Relaxed point defects in ZrCoO4 (P2/c)

Each is one defect in a periodic cell, named by the atoms that it adds and removes. Nearby atoms may have rearranged, and its site needn't be the most stable one. Unless it was free, the lattice is the bulk crystal's, which may come from another functional.

One O vacancy (Co16O63Zr16, net moment 2 μB), relaxed in r2SCAN:
95
Lattice="8.9834 0 4.2808 0 -10.2632 0 9.8189 20.5264 -5.7135" pbc="T T T"
Zr 12.024 19.117 -4.602
Co 9.712 16.2 -4.524
Co 9.627 11.023 -4.391
Zr 7.348 8.818 -4.271
O 10.845 17.494 -3.794
O 6.154 7.222 -3.459
O 13.212 15.802 -3.497
O 13.214 10.682 -3.417
O 6.148 12.335 -3.416
O 10.677 14.905 -3.445
O 10.742 10.057 -3.233
O 8.508 5.483 -3.146
O 6.007 4.73 -3.015
O 13.067 8.191 -2.977
O 8.464 10.605 -3.049
O 12.901 13.271 -3.02
O 6.019 9.874 -2.899
O 8.416 3.013 -2.659
O 8.4 8.16 -2.622
Zr 16.538 11.674 -2.46
Co 14.181 14.594 -2.359
Co 14.209 9.438 -2.268
Zr 11.893 6.566 -2.155
Co 9.508 4.288 -2.052
Zr 11.97 11.715 -1.987
Co 9.514 9.446 -1.896
Zr 7.196 6.562 -1.822
Zr 7.142 1.417 -1.722
Co 4.82 4.326 -1.689
O 15.29 8.142 -1.655
O 15.321 13.269 -1.677
Co 4.806 -0.82 -1.529
Zr 2.408 1.429 -1.358
O 10.65 2.962 -1.367
O 17.598 9.833 -1.426
O 17.678 15.024 -1.366
O 10.636 8.178 -1.296
O 15.184 15.77 -1.23
O 15.222 10.61 -1.101
O 5.951 3.041 -0.958
O 12.956 4.753 -0.966
O 5.925 -2.087 -0.933
O 10.498 5.494 -0.872
O 13.004 9.903 -0.919
O 17.582 17.474 -0.855
O 17.562 12.345 -0.802
O 8.296 4.758 -0.665
O 10.527 10.613 -0.732
O 1.211 -2.083 -0.568
O 8.305 -0.381 -0.573
O 5.816 5.547 -0.521
O 12.887 7.244 -0.496
O 1.203 -7.222 -0.441
O 5.817 0.364 -0.404
O 12.907 12.367 -0.415
O 3.616 -5.428 -0.331
O 1.083 -4.708 -0.162
O 3.599 -0.38 -0.194
O 8.195 2.105 -0.109
O 8.193 7.225 -0.14
Zr 16.335 13.953 -0.06
O 1.084 0.375 -0.019
Co 13.99 5.95 0.127
O 3.483 -3.006 0.23
O 3.47 2.123 0.243
Zr 11.619 3.716 0.33
Co 14.023 11.063 0.286
Zr 11.626 8.835 0.394
Co 9.297 5.948 0.478
Co 9.307 0.828 0.585
Zr 6.957 3.722 0.688
Co 4.624 -4.268 0.826
Zr 6.944 -1.426 0.755
Zr 2.42 -6.434 0.979
Co 4.599 0.828 0.959
O 10.41 2.111 1.247
O 10.422 7.24 1.179
O 5.739 -3.005 1.547
O 12.785 5.511 1.486
O 12.816 0.412 1.616
O 5.713 2.09 1.565
O 10.321 -0.347 1.741
O 10.296 4.745 1.663
O 8.084 -4.788 1.839
O 5.591 -5.52 1.939
O 8.087 0.368 1.9
O 12.659 -2.093 2.028
O 12.653 3.075 2.015
O 5.599 -0.357 2.093
O 7.981 -7.233 2.385
O 7.978 -2.136 2.361
Zr 11.451 -3.672 2.819
Co 9.081 -5.96 3.004
Co 9.069 -0.835 3.07
Zr 6.735 -3.723 3.17
